Relaxed point defects in AlSc2Cu3O6 (P63/mcm)

Each is one defect in a periodic cell, named by the atoms that it adds and removes. Nearby atoms may have rearranged, and its site needn't be the most stable one. Unless it was free, the lattice is the bulk crystal's, which may come from another functional.

Al in place of one O atom (Al9Cu24O47Sc16, charge -3), loosely relaxed in r2SCAN:
96
Lattice="10.7296 0 0 5.3648 9.2921 0 0 0 11.3132" pbc="T T T"
Sc 8.027 1.493 0.007
Sc 5.367 6.124 0.006
Sc 8.073 7.658 0.032
Sc 2.659 1.435 0.468
O 9.814 1.416 0.934
O 7.183 3.15 0.933
O 7.194 5.901 0.906
O 12.598 6.034 0.929
O 15.134 7.746 0.893
O 12.391 9.197 0.93
O 4.721 1.409 0.998
O 12.5 3.303 1.01
O 4.316 4.567 0.961
O 9.667 4.572 0.951
O 10.007 7.763 0.959
Al 6.842 8.838 2.141
Cu 9.102 8.274 2.715
Cu 10.61 1.249 2.776
Cu 7.086 3.168 2.767
Cu 4.324 4.601 2.798
Cu 9.726 4.588 2.779
Cu 12.636 6.027 2.768
Cu 7.203 6.594 2.761
Cu 4.679 7.858 2.793
Cu 12.362 9.289 2.761
Cu 4.708 1.486 2.861
Cu 12.466 3.331 2.872
Cu 2.408 1.116 3.325
O 7.008 0.057 4.59
O 7.23 3.23 4.598
O 4.318 4.682 4.639
O 9.692 4.673 4.604
O 7.165 6.016 4.632
O 12.578 6.062 4.603
O 9.971 7.912 4.584
O 4.478 1.449 4.734
O 9.936 1.458 4.667
O 1.916 3.217 4.749
O 4.575 7.883 4.68
O 1.678 0.216 4.957
Sc 8.037 7.792 5.339
Sc 13.432 7.761 5.489
Al 5.37 0.009 5.633
Sc 8.074 1.58 5.592
Sc 5.364 3.118 5.556
Sc 10.74 3.127 5.584
Al 8.037 4.679 5.602
Sc 10.705 6.253 5.598
Al 10.732 0.052 5.715
Al 13.413 4.681 5.654
Sc 5.388 6.231 5.688
Sc 2.687 1.559 6.092
O 9.056 0.012 6.613
O 6.214 1.449 6.601
O 8.862 3.267 6.597
O 6.403 4.619 6.615
O 11.751 4.705 6.623
O 8.854 6.125 6.565
O 14.204 6.119 6.608
O 11.609 7.888 6.577
O 3.576 3.336 6.725
O 6.199 7.879 6.654
O 9.147 9.227 6.719
O 11.445 1.552 6.821
Cu 6.224 1.401 8.426
Cu 8.853 3.214 8.431
Cu 6.379 4.586 8.43
Cu 11.716 4.673 8.447
Cu 8.876 6.08 8.407
Cu 14.211 6.063 8.435
Cu 11.582 7.824 8.403
Cu 14.388 9.261 8.434
Cu 3.484 3.188 8.549
Cu 6.231 7.799 8.476
Cu 0.884 1.467 8.63
Cu 9.059 9.273 8.566
O 6.189 1.334 10.243
O 6.375 4.562 10.24
O 8.877 5.986 10.245
O 11.516 7.801 10.224
O 8.848 3.159 10.26
O 11.746 4.599 10.265
O 3.507 5.958 10.253
O 6.183 7.799 10.306
O 14.443 9.252 10.25
O 3.668 0.001 10.413
O 3.421 3.096 10.373
O 0.916 1.326 10.451
Sc 5.324 3.015 11.18
Sc 13.383 7.666 11.182
Sc 10.717 3.016 11.273
Al 2.657 4.579 11.277
Al 8.023 4.566 11.253
Sc 10.709 6.133 11.306
Al 10.725 9.213 11.29
Al 16.045 9.222 11.273

Al in place of one O atom (Al9Cu24O47Sc16, charge +2, atomic moments summing to 0.7 μB), loosely relaxed in r2SCAN:
96
Lattice="10.7296 0 0 5.3648 9.2921 0 0 0 11.3132" pbc="T T T"
Al 5.359 0.056 0.002
Al 8.054 4.672 -0.001
Al 13.387 4.663 0.024
Sc 7.989 1.602 0.132
Sc 5.339 6.232 0.119
Sc 10.691 6.202 0.079
Sc 2.697 1.552 0.19
O 9.915 1.416 0.974
O 4.591 1.474 1.012
O 12.543 3.247 1.022
O 7.173 3.316 1.015
O 9.676 4.63 1.001
O 4.313 4.658 1.015
O 12.568 6.103 1.006
O 7.318 6.235 1.043
O 9.813 7.904 1.039
O 15.233 7.946 0.968
O 12.339 9.275 1.008
Al 8.017 7.907 1.39
Cu 1.794 0.268 2.775
Cu 10.016 1.435 2.809
Cu 7.176 3.271 2.847
Cu 4.354 4.641 2.849
Cu 9.711 4.611 2.842
Cu 12.553 6.128 2.843
Cu 15.236 7.919 2.806
Cu 12.382 9.246 2.836
Cu 4.45 1.447 2.85
Cu 1.834 3.108 2.854
Cu 7.193 5.965 2.879
Cu 10.091 7.851 2.883
O 9.951 1.439 4.643
O 15.26 7.873 4.633
O 1.656 0.011 4.678
O 4.556 1.439 4.679
O 7.208 3.234 4.672
O 12.578 3.213 4.684
O 4.323 4.619 4.676
O 9.703 4.61 4.67
O 7.237 6.059 4.687
O 12.605 6.066 4.67
O 9.921 7.868 4.691
O 12.375 9.276 4.659
Al 0.012 0.004 5.636
Sc 8.06 1.547 5.587
Sc 5.356 6.187 5.613
Sc 10.74 6.184 5.636
Al 5.38 0 5.668
Sc 2.681 1.547 5.654
Sc 5.363 3.097 5.722
Sc 10.736 3.09 5.728
Al 2.685 4.639 5.676
Al 8.05 4.636 5.674
Sc 13.419 7.738 5.685
Sc 8.045 7.753 5.681
O 3.74 0.016 6.645
O 9.086 0.019 6.624
O 8.893 6.049 6.636
O 6.157 7.854 6.619
O 0.827 1.415 6.706
O 6.224 1.416 6.661
O 3.497 3.217 6.691
O 8.851 3.197 6.669
O 6.399 4.66 6.682
O 11.774 4.656 6.677
O 3.519 6.068 6.671
O 11.561 7.859 6.672
Cu 8.949 0.072 8.441
Cu 3.882 0.383 8.422
Cu 9.066 5.813 8.429
Cu 5.755 7.806 8.393
Cu 0.908 1.356 8.543
Cu 6.283 1.456 8.492
Cu 3.461 3.171 8.522
Cu 8.831 3.152 8.503
Cu 6.377 4.741 8.514
Cu 11.723 4.695 8.507
Cu 3.555 6.088 8.505
Cu 11.513 7.849 8.503
Sc 7.986 7.832 9.956
O 5.974 7.899 10.24
O 8.931 0.074 10.275
O 3.772 0.173 10.259
O 6.214 1.468 10.328
O 8.839 3.209 10.339
O 11.739 4.683 10.341
O 8.899 6.025 10.26
O 3.513 6.076 10.346
O 11.451 7.878 10.344
O 0.896 1.295 10.419
O 3.443 3.202 10.366
O 6.407 4.773 10.361
Al 10.515 0.013 11.176
Sc 5.346 3.149 11.23
Sc 13.34 7.747 11.246
Sc 10.727 3.098 11.257

Al in place of one O atom (Al9Cu24O47Sc16, charge -2, atomic moments summing to 0.7 μB), loosely relaxed in r2SCAN:
96
Lattice="10.7296 0 0 5.3648 9.2921 0 0 0 11.3132" pbc="T T T"
Sc 8.024 1.498 0.023
Sc 5.364 6.127 0.004
Sc 10.716 6.14 0.023
Sc 2.654 1.466 0.458
O 9.834 1.414 0.938
O 7.179 3.159 0.938
O 7.199 5.92 0.9
O 12.608 6.053 0.938
O 15.142 7.769 0.918
O 12.391 9.197 0.935
O 4.704 1.41 1.006
O 12.492 3.315 1.01
O 4.318 4.576 0.962
O 9.668 4.57 0.952
O 9.983 7.783 0.962
Al 6.838 8.813 2.151
Cu 9.096 8.231 2.723
Cu 10.575 1.312 2.767
Cu 7.095 3.183 2.771
Cu 4.326 4.596 2.798
Cu 9.725 4.569 2.779
Cu 12.658 6.044 2.774
Cu 7.259 6.521 2.755
Cu 4.585 7.831 2.785
Cu 12.372 9.269 2.765
Cu 4.706 1.482 2.864
Cu 12.463 3.353 2.87
Cu 2.389 1.128 3.31
O 7.015 0.037 4.593
O 9.955 1.45 4.645
O 7.222 3.227 4.601
O 4.324 4.666 4.639
O 9.694 4.66 4.605
O 7.176 6.024 4.625
O 12.594 6.067 4.606
O 4.583 7.885 4.643
O 9.966 7.907 4.584
O 4.479 1.44 4.728
O 1.915 3.21 4.742
O 1.674 0.199 4.926
Sc 8.048 7.786 5.375
Sc 13.432 7.759 5.528
Al 5.371 0.001 5.634
Sc 8.079 1.571 5.573
Sc 5.365 3.109 5.583
Sc 10.742 3.122 5.604
Al 8.042 4.671 5.604
Sc 10.708 6.245 5.588
Al 10.738 0.048 5.708
Al 13.42 4.674 5.654
Sc 5.391 6.218 5.675
Sc 2.687 1.555 6.073
O 9.067 0.008 6.605
O 6.221 1.437 6.6
O 8.861 3.251 6.596
O 6.407 4.626 6.614
O 11.758 4.704 6.619
O 8.86 6.114 6.569
O 14.22 6.116 6.608
O 6.194 7.87 6.642
O 11.604 7.879 6.584
O 3.57 3.322 6.731
O 9.141 9.228 6.722
O 11.455 1.535 6.812
Cu 6.233 1.398 8.43
Cu 8.844 3.2 8.432
Cu 6.382 4.599 8.432
Cu 11.717 4.69 8.446
Cu 8.882 6.08 8.411
Cu 14.229 6.07 8.437
Cu 11.572 7.821 8.412
Cu 14.397 9.274 8.431
Cu 6.221 7.807 8.469
Cu 0.895 1.446 8.622
Cu 3.472 3.182 8.557
Cu 9.044 9.277 8.57
O 6.373 4.573 10.246
O 11.505 7.807 10.235
O 6.189 1.34 10.252
O 8.842 3.158 10.263
O 11.745 4.621 10.266
O 3.512 5.972 10.258
O 8.882 5.993 10.253
O 6.173 7.811 10.304
O 14.44 9.263 10.252
O 3.653 0.015 10.42
O 0.92 1.327 10.45
O 3.414 3.101 10.385
Sc 5.325 3.019 11.181
Sc 10.719 3.032 11.243
Sc 13.379 7.678 11.16
Al 2.655 4.594 11.282
Al 8.024 4.567 11.254
Sc 8.072 7.653 11.294
Al 10.722 9.225 11.294
Al 16.037 9.232 11.263

Al in place of one Cu atom (Al9Cu23O48Sc16, charge +2), loosely relaxed in r2SCAN:
96
Lattice="10.7296 0 0 5.3648 9.2921 0 0 0 11.3132" pbc="T T T"
Sc 5.376 3.102 0.022
Al 8.056 4.64 0.003
Al 2.694 4.652 0.007
Sc 10.742 6.193 0.003
Sc 8.07 7.718 0.005
Al 10.73 9.288 0.006
O 7.021 0.003 0.997
O 4.536 1.422 0.998
O 9.909 1.421 1.012
O 1.862 3.202 1.005
O 7.242 3.208 0.999
O 9.705 4.635 0.994
O 4.337 4.658 1
O 7.224 6.067 1.001
O 12.603 6.071 1.001
O 4.557 7.875 1.01
O 9.914 7.861 1.003
O 1.638 0.013 1.182
Cu 7.032 0.008 2.828
Al 1.134 0.191 2.828
Cu 4.568 1.455 2.826
Cu 9.812 1.49 2.828
Cu 1.853 3.164 2.828
Cu 7.248 3.171 2.827
Cu 9.711 4.645 2.826
Cu 4.356 4.656 2.828
Cu 7.209 6.041 2.827
Cu 12.592 6.102 2.828
Cu 9.967 7.815 2.828
Cu 15.256 7.849 2.826
O 1.638 0.015 4.474
O 9.91 1.421 4.644
O 4.558 7.876 4.641
O 7.021 0.002 4.659
O 4.536 1.421 4.654
O 1.862 3.202 4.65
O 7.241 3.209 4.656
O 9.704 4.634 4.658
O 4.336 4.657 4.656
O 7.223 6.067 4.652
O 12.602 6.071 4.655
O 9.915 7.861 4.654
Sc 5.375 3.099 5.634
Al 2.695 4.651 5.648
Sc 8.071 7.717 5.65
Al 10.73 9.289 5.649
Sc 8.03 1.548 5.697
Sc 2.71 1.568 5.698
Sc 10.738 3.108 5.69
Al 8.057 4.639 5.651
Sc 5.376 6.187 5.69
Sc 10.74 6.188 5.652
Sc 13.403 7.739 5.674
Al 16.073 9.288 5.682
O 0.837 1.391 6.629
O 6.174 1.424 6.65
O 3.513 3.222 6.646
O 6.413 4.64 6.646
O 11.785 4.642 6.647
O 8.872 6.077 6.643
O 6.217 7.9 6.626
O 11.553 7.867 6.648
O 9.067 9.279 6.639
O 8.879 3.218 6.654
O 3.515 6.075 6.651
O 14.455 9.289 6.651
Cu 0.857 1.389 8.482
Cu 6.177 1.438 8.484
Cu 3.521 3.211 8.485
Cu 8.882 3.211 8.484
Cu 6.4 4.636 8.483
Cu 11.776 4.647 8.484
Cu 3.519 6.086 8.484
Cu 8.877 6.096 8.484
Cu 6.241 7.902 8.483
Cu 11.557 7.854 8.483
Cu 9.049 9.275 8.483
Cu 14.439 9.287 8.483
O 0.837 1.391 10.336
O 6.173 1.425 10.319
O 3.512 3.223 10.325
O 8.88 3.22 10.315
O 6.413 4.64 10.319
O 11.783 4.642 10.322
O 3.515 6.077 10.317
O 8.873 6.078 10.325
O 6.216 7.902 10.342
O 11.552 7.869 10.318
O 9.067 9.281 10.328
O 14.455 9.288 10.316
Sc 8.03 1.548 11.27
Sc 2.707 1.567 11.269
Sc 10.738 3.105 11.278
Sc 5.377 6.185 11.277
Sc 13.4 7.74 11.294
Al 16.073 9.29 11.285

Al in place of one Cu atom (Al9Cu23O48Sc16, charge +1, atomic moments summing to 0.7 μB), loosely relaxed in r2SCAN:
96
Lattice="10.7296 0 0 5.3648 9.2921 0 0 0 11.3132" pbc="T T T"
Sc 5.374 3.096 0.044
Sc 10.734 3.1 0.008
Al 8.052 4.639 -0.001
Al 13.415 4.653 0.001
Sc 8.054 7.722 0.035
Sc 13.409 7.742 0.017
Al 10.727 9.289 0.005
Al 16.082 9.278 0.011
O 7.01 0.01 0.996
O 4.518 1.416 0.991
O 9.906 1.416 0.999
O 1.87 3.22 0.97
O 7.243 3.206 0.996
O 9.7 4.645 0.996
O 4.33 4.659 0.997
O 7.216 6.053 0.998
O 12.582 6.066 0.994
O 4.547 7.857 1.002
O 9.915 7.859 1
O 7.001 9.276 1.149
Al 1.709 0.567 2.826
Cu 4.315 1.395 2.829
Cu 9.926 1.455 2.827
Cu 1.928 3.055 2.827
Cu 7.261 3.207 2.826
Cu 4.343 4.687 2.826
Cu 9.7 4.666 2.829
Cu 7.201 6.001 2.827
Cu 12.581 6.097 2.825
Cu 9.95 7.839 2.827
Cu 15.203 7.813 2.829
Cu 12.401 9.282 2.828
O 7.001 9.275 4.503
O 7.01 0.011 4.659
O 4.517 1.418 4.667
O 9.904 1.416 4.655
O 1.871 3.221 4.683
O 7.244 3.206 4.656
O 9.7 4.646 4.663
O 4.328 4.658 4.656
O 7.217 6.054 4.656
O 12.583 6.065 4.656
O 4.546 7.857 4.656
O 9.914 7.86 4.654
Sc 5.378 3.1 5.611
Sc 10.736 3.097 5.648
Sc 8.053 7.724 5.619
Sc 13.404 7.739 5.638
Al 16.084 9.28 5.643
Sc 8.042 1.544 5.697
Sc 2.699 1.568 5.75
Al 8.05 4.638 5.656
Al 13.415 4.654 5.653
Sc 5.366 6.188 5.689
Sc 10.737 6.191 5.679
Al 10.727 9.288 5.65
O 0.825 1.393 6.636
O 6.167 1.428 6.647
O 8.859 6.078 6.644
O 6.213 7.889 6.629
O 9.069 9.266 6.647
O 14.453 9.278 6.647
O 3.527 3.232 6.653
O 8.881 3.223 6.654
O 6.404 4.632 6.651
O 11.771 4.639 6.654
O 14.23 6.076 6.652
O 11.554 7.872 6.651
Cu 0.825 1.383 8.485
Cu 6.169 1.445 8.483
Cu 3.55 3.234 8.483
Cu 8.881 3.213 8.484
Cu 6.389 4.62 8.485
Cu 11.754 4.649 8.483
Cu 8.859 6.099 8.483
Cu 14.23 6.092 8.484
Cu 6.235 7.896 8.483
Cu 11.563 7.856 8.485
Cu 9.046 9.246 8.483
Cu 14.441 9.272 8.482
O 0.826 1.393 10.335
O 6.169 1.427 10.32
O 3.527 3.233 10.312
O 8.879 3.223 10.315
O 6.403 4.631 10.321
O 11.771 4.639 10.313
O 8.858 6.078 10.321
O 14.229 6.076 10.316
O 6.215 7.891 10.337
O 11.554 7.872 10.32
O 9.069 9.265 10.32
O 14.453 9.279 10.316
Sc 2.704 1.569 11.218
Sc 8.043 1.542 11.27
Sc 5.365 6.193 11.279
Sc 10.732 6.188 11.288

One interstitial Cu atom (Al16Cu49O96Sc32, charge +1), loosely relaxed in r2SCAN:
193
Lattice="13.412 -4.6461 0 2.6824 13.9382 0 8.0472 4.6461 11.3132" pbc="T T T"
Sc 13.401 -1.541 0.012
Al 2.683 4.65 0.001
Sc 5.364 6.199 0.011
Sc 8.044 7.739 0
Sc 2.673 10.831 0.013
O 12.579 -3.224 0.997
O 9.905 -1.422 0.993
O 7.008 -0.001 0.984
O 12.369 0 0.992
O 4.555 1.433 1.012
O 9.908 1.423 0.985
O 1.874 3.199 0.978
O 7.221 3.222 0.995
O 12.584 3.222 0.983
O 4.327 4.635 0.998
O 9.693 4.644 0.984
O 15.052 4.644 0.995
O 1.862 6.068 0.99
O 7.227 6.069 0.995
O 12.584 6.065 0.987
O 4.542 7.876 0.995
O 9.905 7.868 0.988
O 15.264 7.87 0.997
O 7.011 9.303 0.993
O 12.37 9.294 0.993
O 4.559 10.738 0.975
O 9.899 10.714 0.995
O 7.238 12.503 1.01
O 4.314 13.939 0.998
Cu 6.137 13.933 2.153
Cu 9.909 -1.44 2.826
Cu 15.273 -1.441 2.81
Cu 7.035 -0.004 2.817
Cu 12.381 -0.003 2.823
Cu 9.903 1.433 2.818
Cu 15.262 1.436 2.821
Cu 7.16 3.209 2.831
Cu 12.579 3.208 2.816
Cu 4.358 4.578 2.833
Cu 9.708 4.644 2.815
Cu 15.066 4.64 2.825
Cu 7.22 6.08 2.825
Cu 12.581 6.082 2.819
Cu 9.901 7.85 2.819
Cu 15.207 7.847 2.829
Cu 4.532 7.868 2.825
Cu 12.388 9.29 2.826
Cu 7.045 9.354 2.829
Cu 4.543 10.732 2.808
Cu 9.837 10.726 2.832
Cu 15.201 10.744 2.832
Cu 4.791 1.762 2.86
Cu 17.386 9.299 2.851
Cu 7.479 12.172 2.859
O 15.265 -1.427 4.643
O 9.902 1.42 4.649
O 12.587 3.223 4.648
O 9.685 4.644 4.647
O 17.948 6.072 4.64
O 9.691 13.937 4.649
O 12.369 -0.007 4.654
O 15.275 1.421 4.651
O 7.208 3.226 4.665
O 4.329 4.633 4.666
O 15.055 4.645 4.655
O 7.22 6.069 4.653
O 12.587 6.068 4.652
O 4.542 7.871 4.654
O 9.901 7.87 4.65
O 15.256 7.868 4.66
O 7.012 9.306 4.663
O 12.368 9.297 4.658
O 17.688 9.295 4.664
O 9.89 10.713 4.667
O 15.251 10.718 4.664
O 7.255 12.48 4.667
O 12.585 12.51 4.659
O 7.254 15.396 4.669
Al 10.725 -0.001 5.649
Al 16.088 -0.004 5.647
Sc 8.047 1.55 5.648
Sc 13.41 1.547 5.638
Sc 10.726 3.095 5.641
Al 8.045 4.649 5.648
Al 13.41 4.644 5.646
Sc 5.36 6.198 5.646
Sc 10.724 6.193 5.64
Sc 8.042 7.74 5.644
Sc 18.773 7.743 5.624
Al 5.36 9.296 5.647
Sc 18.772 10.843 5.629
Al 8.055 13.938 5.648
Sc 5.366 3.106 5.719
Sc 16.091 3.096 5.65
Sc 16.091 6.194 5.652
Sc 13.402 7.74 5.653
Al 10.724 9.289 5.651
Al 16.075 9.292 5.679
Sc 8.047 10.833 5.721
Sc 13.4 10.842 5.67
Sc 10.726 12.388 5.652
Sc 16.089 12.389 5.657
O 14.445 0.001 6.64
O 11.55 1.424 6.633
O 16.914 1.42 6.642
O 8.867 3.223 6.64
O 14.23 3.218 6.64
O 11.764 4.644 6.639
O 17.128 4.646 6.641
O 8.87 6.07 6.639
O 14.23 6.067 6.642
O 6.184 7.873 6.642
O 11.545 7.864 6.638
O 16.916 7.863 6.647
O 19.814 9.292 6.621
O 16.914 10.721 6.649
O 11.765 13.938 6.645
O 16.894 -1.431 6.652
O 6.409 4.666 6.658
O 19.574 6.078 6.651
O 9.088 9.272 6.661
O 14.439 9.289 6.657
O 11.539 10.715 6.654
O 8.878 12.524 6.661
O 14.23 12.517 6.653
O 8.88 15.352 6.66
Cu 16.915 1.435 8.475
Cu 8.862 3.212 8.471
Cu 14.244 3.206 8.47
Cu 19.606 3.21 8.476
Cu 11.773 4.647 8.472
Cu 17.115 4.648 8.474
Cu 6.384 4.662 8.487
Cu 8.861 6.081 8.47
Cu 14.242 6.085 8.473
Cu 19.589 6.087 8.481
Cu 11.56 7.864 8.465
Cu 16.922 7.852 8.478
Cu 9.074 9.279 8.493
Cu 14.431 9.299 8.488
Cu 19.802 9.291 8.462
Cu 11.552 10.731 8.488
Cu 16.919 10.737 8.48
Cu 8.883 12.507 8.491
Cu 14.238 12.501 8.486
Cu 19.593 12.5 8.482
Cu 11.75 13.942 8.48
Cu 17.117 13.936 8.473
Cu 8.882 15.367 8.49
Cu 14.242 15.361 8.461
O 19.801 0.001 10.318
O 16.908 1.421 10.311
O 14.239 3.218 10.306
O 19.599 3.222 10.312
O 11.793 4.647 10.315
O 17.13 4.643 10.309
O 8.849 6.066 10.307
O 14.238 6.076 10.308
O 19.6 6.067 10.313
O 11.56 7.883 10.296
O 16.909 7.871 10.312
O 22.282 7.867 10.321
O 9.086 9.285 10.324
O 14.451 9.3 10.32
O 19.814 9.292 10.3
O 11.555 10.717 10.323
O 16.913 10.719 10.313
O 22.282 10.716 10.321
O 14.231 12.512 10.321
O 19.597 12.516 10.314
O 11.767 13.945 10.316
O 17.133 13.932 10.309
O 14.242 15.347 10.292
O 11.531 17.164 10.307
Sc 10.717 6.22 11.207
Sc 13.4 17.011 11.205
Al 21.431 0 11.3
Sc 18.765 1.553 11.302
Sc 16.103 3.093 11.308
Al 13.45 4.646 11.274
Al 18.775 4.646 11.304
Sc 16.105 6.198 11.307
Sc 21.458 6.193 11.308
Sc 18.776 7.743 11.297
Sc 13.421 7.759 11.289
Al 16.097 9.296 11.311
Al 21.455 9.291 11.306
Sc 18.774 10.84 11.3
Sc 10.73 12.393 11.307
Sc 21.447 12.385 11.309
Al 13.412 13.935 11.31
Al 18.776 13.935 11.311
Sc 16.103 15.471 11.284
